Relaxed point defects in ZrTiC2 (R-3m)

Each is one defect in a periodic cell, named by the atoms that it adds and removes. Nearby atoms may have rearranged, and its site needn't be the most stable one. Unless it was free, the lattice is the bulk crystal's, which may come from another functional.

Cu in place of one Zr atom (C30CuTi15Zr14, net moment 0.8 μB), relaxed in r2SCAN:
60
Lattice="-3.209 -7.4108 5.2117 -8.0224 0.9263 5.2117 -8.0224 -0.9263 -5.2117" pbc="T T T"
Ti -9.597 -1.836 -2.617
Ti -6.445 -1.839 -2.618
C -9.624 -3.717 -1.376
C -11.24 -0.921 -1.378
C -8.019 -0.924 -1.395
C -4.798 -0.919 -1.378
Cu -11.227 -8.335 0.001
Zr -12.813 -5.588 0.002
Zr -9.651 -5.597 0.005
Zr -11.233 -2.782 -0.005
Zr -8.024 -2.783 0.012
Zr -4.807 -2.773 -0.01
Zr -14.456 -2.745 0.001
Zr -12.883 -0.001 0.004
Zr -9.636 0.001 0.003
C -12.824 -7.416 1.41
C -9.634 -7.416 1.409
C -11.231 -4.652 1.379
C -14.433 -4.629 1.387
C -8.022 -4.633 1.392
C -4.806 -4.62 1.382
C -9.633 -1.856 1.379
C -6.404 -1.852 1.38
C -16.043 -1.84 1.411
C -12.85 -1.841 1.383
C -3.186 -1.842 1.387
Ti -14.439 -6.488 2.61
Ti -11.231 -6.513 2.595
Ti -8.014 -6.482 2.611
Ti -16.047 -3.702 2.615
Ti -12.846 -3.713 2.608
Ti -9.622 -3.703 2.607
Ti -6.399 -3.693 2.607
Ti -3.197 -3.704 2.601
Ti -11.232 -0.924 2.603
Ti -8.014 -0.892 2.621
Ti -4.806 -0.918 2.605
C -16.059 -5.564 3.828
C -12.842 -5.555 3.834
C -9.613 -5.55 3.835
C -6.395 -5.565 3.832
C -3.203 -5.565 3.803
C -14.44 -2.786 3.832
C -11.224 -2.774 3.823
C -8.014 -2.754 3.836
C -4.813 -2.778 3.827
C -9.611 0.009 3.805
C -6.42 0.009 3.804
Zr -9.61 -7.408 5.212
Zr -6.363 -7.406 5.211
Zr -14.439 -4.634 5.226
Zr -11.221 -4.623 5.203
Zr -8.013 -4.624 5.22
Zr -9.594 -1.809 5.209
C -14.448 -6.488 6.592
C -11.226 -6.482 6.61
C -8.006 -6.485 6.592
C -9.622 -3.69 6.59
Ti -12.8 -5.568 7.834
Ti -9.648 -5.57 7.831

Cu in place of one Ti atom (C30CuTi14Zr15), relaxed in r2SCAN:
60
Lattice="-3.209 -7.4108 5.2117 -8.0224 0.9263 5.2117 -8.0224 -0.9263 -5.2117" pbc="T T T"
Ti -9.625 -1.851 -2.605
Ti -6.42 -1.854 -2.607
C -9.622 -3.703 -1.385
C -11.222 -0.923 -1.384
C -8.025 -0.929 -1.36
C -4.824 -0.925 -1.381
Zr -12.835 -5.56 0.002
Zr -9.627 -5.558 0
Zr -11.233 -2.782 0.002
Zr -8.024 -2.774 0.024
Zr -4.814 -2.779 0.001
Zr -9.62 -0.004 0.028
Zr -6.427 -0.006 0.029
Zr -3.208 0 -0.001
C -12.83 -7.412 1.383
C -9.632 -7.413 1.385
C -14.435 -4.627 1.378
C -11.235 -4.637 1.385
C -8.026 -4.628 1.392
C -4.814 -4.632 1.384
C -12.845 -1.856 1.384
C -9.666 -1.875 1.396
C -6.382 -1.87 1.394
C -3.199 -1.854 1.381
C -16.043 -1.85 1.36
Ti -14.423 -6.482 2.613
Ti -11.232 -6.492 2.607
Ti -8.04 -6.493 2.612
Ti -16.044 -3.698 2.605
Ti -12.853 -3.708 2.599
Ti -9.632 -3.723 2.603
Ti -6.416 -3.721 2.604
Ti -3.192 -3.697 2.6
Ti -11.248 -0.923 2.603
Cu -8.022 -0.926 2.606
Ti -4.797 -0.93 2.609
C -16.041 -5.553 3.827
C -12.841 -5.563 3.834
C -9.63 -5.567 3.832
C -6.417 -5.558 3.828
C -3.206 -5.562 3.82
C -14.446 -2.778 3.829
C -11.24 -2.784 3.839
C -8.023 -2.82 3.822
C -4.805 -2.769 3.829
C -9.663 0.018 3.818
C -6.378 0.022 3.816
Zr -16.043 -7.408 5.209
Zr -14.441 -4.63 5.209
Zr -11.232 -4.631 5.21
Zr -8.022 -4.632 5.214
Zr -9.618 -1.847 5.182
Zr -6.425 -1.849 5.184
Zr -8.021 0.921 5.188
C -14.449 -6.495 6.594
C -8.014 -6.479 6.585
C -11.231 -6.444 6.602
C -9.624 -3.697 6.591
Ti -12.838 -5.542 7.82
Ti -9.622 -5.54 7.82

Cu in place of one C atom (C29CuTi15Zr15), relaxed in r2SCAN:
60
Lattice="-3.209 -7.4108 5.2117 -8.0224 0.9263 5.2117 -8.0224 -0.9263 -5.2117" pbc="T T T"
Zr -8.026 -0.929 -5.115
Ti -9.904 -2.015 -2.679
Cu -8.032 -0.93 -1.945
C -9.646 -3.71 -1.375
C -11.25 -0.941 -1.383
C -4.796 -0.937 -1.384
Zr -9.62 -5.562 -0.014
Zr -11.217 -2.773 -0.028
Zr -4.83 -2.797 -0.001
Zr -8.02 -2.839 0.066
C -12.837 -7.419 1.448
C -9.626 -7.41 1.445
C -14.444 -4.636 1.392
C -11.229 -4.589 1.372
C -8.016 -4.606 1.371
C -4.813 -4.632 1.401
C -12.798 -1.872 1.373
C -3.253 -1.879 1.376
C -9.617 -1.845 1.378
C -6.424 -1.843 1.38
C -16.047 -1.843 1.458
Ti -11.215 -6.169 2.548
Ti -14.167 -1.073 2.538
Ti -14.413 -6.478 2.617
Ti -8.048 -6.493 2.63
Ti -3.246 -3.77 2.607
Ti -16.042 -3.698 2.608
Ti -12.833 -3.704 2.613
Ti -9.6 -3.654 2.63
Ti -6.412 -3.721 2.622
Ti -11.175 -0.934 2.629
Ti -8.015 -0.904 2.62
Ti -4.875 -0.934 2.62
C -16.053 -5.566 3.843
C -6.414 -5.565 3.837
C -3.209 -5.565 3.84
C -12.829 -5.533 3.83
C -9.629 -5.539 3.825
C -14.413 -2.788 3.829
C -11.204 -2.763 3.837
C -8.027 -2.779 3.844
C -4.841 -2.79 3.837
C -9.624 0.007 3.848
C -6.423 -0.003 3.845
Zr -16.045 -7.401 5.193
Zr -6.419 -7.404 5.203
Zr -14.445 -4.637 5.229
Zr -11.229 -4.626 5.236
Zr -8.014 -4.619 5.239
Zr -4.825 -4.625 5.207
Zr -9.628 -1.868 5.203
Zr -6.418 -1.864 5.195
Zr -12.881 -7.372 5.285
Zr -9.577 -7.376 5.289
C -14.411 -6.493 6.581
C -11.232 -6.496 6.595
C -8.05 -6.494 6.582
C -9.63 -3.713 6.611
Ti -9.631 -5.544 7.848
Ti -12.839 -5.561 7.852
